Relaxed surfaces of NOF3 (R3m)

Miller indices refer to the conventional cell with roughly a = 7.2 Å, c = 4.4 Å. A slab's termination, or an adsorbate's site, needn't be the most stable one. Unless it was free, the lattice is the bulk crystal's, which may come from another functional.

A (21-31) slab (18 F, 6 N and 6 O atoms), relaxed in r2SCAN+rVV10 with the first 13 atoms held:
30
Lattice="4.4675 0 0 0.0533 7.3493 0 0 0 25.3874" pbc="T T F"
F 0.92 3.328 10.491
F 2.392 0.772 10.678
O 2.433 5.899 10.684
N 2.821 6.839 11.221
F 4.25 7.011 11.319
F 2.445 7.024 12.6
O 3.905 2.246 12.793
F 3.916 4.468 12.787
N 4.293 3.186 13.33
F 1.253 3.358 13.428
F 3.916 3.371 14.709
F 0.92 0.815 14.896
O 0.962 5.942 14.902
F 0.108 7.182 6.322
O 2.939 5.906 7.117
F 2.779 0.764 7.316
N 3.549 6.869 7.283
O 0.74 2.28 8.543
F 4.304 6.976 8.508
F 0.762 4.498 8.626
N 1.176 3.198 9.083
F 2.61 3.362 9.064
N 1.344 6.882 15.446
F 2.771 7.057 15.555
O 1.65 3.301 16.558
F 0.955 7.065 16.818
F 3.407 2.249 17.415
N 2.464 3.336 17.371
F 3.367 4.467 17.354
F 2.036 3.368 18.741

A (31-42) slab (24 F, 8 N and 8 O atoms), relaxed in r2SCAN+rVV10 with the first 15 atoms held:
40
Lattice="4.4675 0 0 -1.4182 11.2028 0 0 0 24.6987" pbc="T T F"
O 0.962 9.145 10.611
F 2.392 0.126 11.023
F 0.92 2.671 11.321
N 1.35 9.967 11.315
F 2.778 10.118 11.443
O 2.433 5.16 11.994
F 2.445 7.344 12.406
N 2.821 5.982 12.698
F 0.974 9.889 12.704
F -0.218 6.133 12.827
O 3.905 1.175 13.378
F 3.916 3.359 13.79
N -0.175 1.998 14.082
F 2.445 5.904 14.088
F 1.253 2.148 14.21
F -1.144 11.172 6.692
O 1.935 9.491 7.112
N 2.467 10.409 7.562
F 3.058 0.252 8.101
F -0.064 7.479 8.053
O 3.316 5.558 8.301
F -1.111 10.186 8.67
N 3.617 6.542 8.818
O 0.946 1.855 9.254
F 2.565 7.4 9.282
F 1.009 4.046 9.594
N 1.336 2.69 9.943
F -0.053 6.453 10.015
F 2.766 2.805 10.107
O -0.096 8.225 14.824
F -0.227 10.396 15.298
F 3.918 1.92 15.468
N 0.245 9.052 15.549
F 1.661 9.302 15.655
O 0.194 5.321 15.892
F 1.976 4.174 16.55
N 1.015 5.236 16.694
F 1.902 6.37 16.858
F -0.101 8.907 16.933
F 0.6 5.034 18.053

A (10-11) slab (12 F, 4 N and 4 O atoms), relaxed in r2SCAN+rVV10 with the first 8 atoms held:
20
Lattice="4.4675 0 0 -1.4714 4.2182 0 0 0 26.1655" pbc="T T F"
N 1.297 1.825 11.069
F 2.725 1.925 11.24
F 0.92 3.207 11.24
F 0.92 1.296 12.357
O 2.433 3.426 13.809
N 2.821 3.972 14.744
F 3.916 1.135 14.915
F -0.218 4.072 14.915
O 2.423 3.412 6.375
N 2.778 3.912 7.349
F 3.868 1.065 7.57
F -0.268 4.003 7.57
F 2.361 3.324 8.591
O 0.909 1.28 10.133
F 2.445 3.443 16.026
O 0.977 1.376 17.474
N 1.346 1.895 18.434
F 2.773 1.994 18.629
F 0.97 3.275 18.629
F 0.948 1.335 19.691

A (13-41) slab (21 F, 7 N and 7 O atoms), relaxed in r2SCAN+rVV10 with the first 13 atoms held:
35
Lattice="5.174 0 0 2.495 8.202 0 0 0 24.6934" pbc="T T F"
O 1.523 2.947 10.224
N 2.193 2.11 10.639
F 1.544 0.956 11.211
F 3.056 6.375 11.355
F 3.102 2.448 11.707
O 6.651 7.857 11.856
N 2.147 7.02 12.271
F 6.671 5.866 12.842
F 5.689 3.083 12.987
F 3.056 7.358 13.338
O 4.11 4.565 13.487
N 4.78 3.727 13.903
F 4.13 2.574 14.474
F 1.216 0.39 6.816
F 6.738 8.119 7.09
N 5.239 0.852 7.546
O 4.986 1.974 7.48
O 3.863 5.77 7.991
F 5.938 5.007 8.201
N 4.712 5.542 8.734
F 0.351 0.31 8.849
F 5.229 6.636 9.515
F 3.1 1.466 9.72
F 4.439 4.583 9.777
F 5.575 8.048 14.664
F 5.686 4.063 14.968
O 1.685 1.162 15.787
N 2.543 0.4 15.885
O 2.282 6.072 16.086
F 3.752 0.832 16.532
F 2.952 4.02 16.616
F 4.776 7.393 16.623
N 2.369 5.302 16.939
F 6.328 4.882 17.584
F 3.159 5.661 18.086

A (12-32) slab (21 F, 7 N and 7 O atoms), relaxed in r2SCAN+rVV10 with the first 13 atoms held:
35
Lattice="5.174 0 0 -2.541 8.1588 0 0 0 24.7461" pbc="T T F"
F 3.148 2.472 10.229
N 2.239 1.407 10.575
F 3.148 0.496 11.226
O 1.615 5.893 11.381
F 1.589 1.987 11.725
F -1.98 7.379 11.87
N 2.285 6.314 12.216
F 3.194 5.403 12.867
O 4.202 2.641 13.021
F 1.635 6.894 13.365
F 0.607 4.127 13.51
N -0.302 3.062 13.856
F 0.607 2.151 14.507
O 1.119 7.997 6.637
F -1.914 7.837 7.212
N 4.44 0.103 7.441
F 4.646 1.498 7.731
F 0.046 5.513 7.664
O 3.276 4.688 8.351
N -0.855 5.044 8.687
F 1.691 7.748 8.769
F -0.004 4.09 9.356
F -0.795 6.139 9.614
O 1.57 0.988 9.738
F -0.949 3.641 15.005
O -0.692 6.74 15.156
F 2.737 0.606 15.405
N -0.536 7.613 15.89
O 1.808 5.098 15.99
F 0.83 0.093 16.419
F 2.148 3.144 16.983
N 2.111 4.579 16.974
F 0.183 7.348 17.104
F 3.423 4.88 17.502
F 1.302 4.827 18.134

A (01-12) slab (18 F, 6 N and 6 O atoms), relaxed in r2SCAN+rVV10 with the first 13 atoms held:
30
Lattice="4.4675 0 0 0 7.2845 0 0 0 25.4858" pbc="T T F"
F 2.392 2.536 10.515
F 2.392 4.749 10.515
O 0.909 0 10.716
N 1.297 0 11.798
F 2.725 0 11.996
F 0.92 1.107 12.643
F 0.92 6.178 12.643
O 3.905 3.642 12.843
N 4.293 3.642 13.926
F 1.253 3.642 14.124
F 3.916 2.536 14.77
F 3.916 4.749 14.77
O 2.433 0 14.971
O 4.385 0 6.371
N 0.187 0 7.49
F 1.586 0 7.837
F 4.193 1.108 8.285
F 4.193 6.177 8.285
O 2.388 3.642 8.59
N 2.77 3.642 9.677
F 4.197 3.642 9.878
N 2.689 0 16.095
F 4.086 0 16.457
F 2.217 1.104 16.88
F 2.217 6.18 16.88
O 1.282 3.642 17.102
N 0.651 3.642 18.067
F 4.218 2.536 18.268
F 4.218 4.748 18.268
F 1.352 3.642 19.318

A (02-21) slab (18 F, 6 N and 6 O atoms), relaxed in r2SCAN+rVV10 with the first 10 atoms held:
30
Lattice="5.174 0 0 -0.046 5.1738 0 0 0 27.4258" pbc="T T F"
O 4.156 1.009 11.641
F 0.515 4.618 11.634
N 4.826 0.345 12.299
F 0.561 1.003 13.205
F 4.13 4.604 13.205
F 3.148 2.008 14.22
O 1.569 3.573 14.228
N 2.239 2.909 14.886
F 1.589 1.995 15.792
F 3.148 3.567 15.792
O 4.114 1.051 6.321
F 0.471 4.661 6.35
N 4.777 0.394 6.996
F 0.499 1.063 7.903
F 4.069 4.666 7.903
F 3.097 2.059 9.01
O 1.517 3.625 9.035
N 2.19 2.957 9.688
F 1.546 2.039 10.589
F 3.103 3.61 10.589
O 4.351 0.815 16.534
F 0.635 4.499 17.228
N 4.838 0.333 17.46
F 0.361 1.195 18.371
F 3.936 4.802 18.371
F 2.85 2.303 18.566
N 2.574 2.577 19.957
O 1.773 3.371 20.188
F 2.352 1.242 20.445
F 3.907 2.811 20.445

A (10-10) slab (18 F, 6 N and 6 O atoms), relaxed in r2SCAN+rVV10 with the first 13 atoms held:
30
Lattice="4.5204 0 0 0 7.2845 0 0 0 25.351" pbc="T T F"
F 3.005 3.642 10.48
F 1.499 1.107 10.666
F 1.499 6.178 10.666
N 0.831 0 11.305
O 4.201 0 11.305
F 1.499 0 12.582
F 4.512 2.536 12.769
F 4.512 4.749 12.769
O 2.694 3.642 13.407
N 3.844 3.642 13.407
F 4.512 3.642 14.685
F 3.005 1.107 14.871
F 3.005 6.178 14.871
F 0.221 1.107 6.424
F 0.221 6.177 6.424
O 2.919 0 7.036
N 4.07 0 7.05
F 0.199 0 8.339
F 3.077 2.534 8.565
F 3.077 4.75 8.565
O 1.238 3.642 9.132
N 2.387 3.642 9.177
O 1.184 0 15.499
N 2.334 0 15.508
F 2.99 0 16.789
F 1.283 2.534 17.01
F 1.283 4.75 17.01
N 0.613 3.642 17.646
O 3.983 3.642 17.637
F 1.268 3.642 18.925
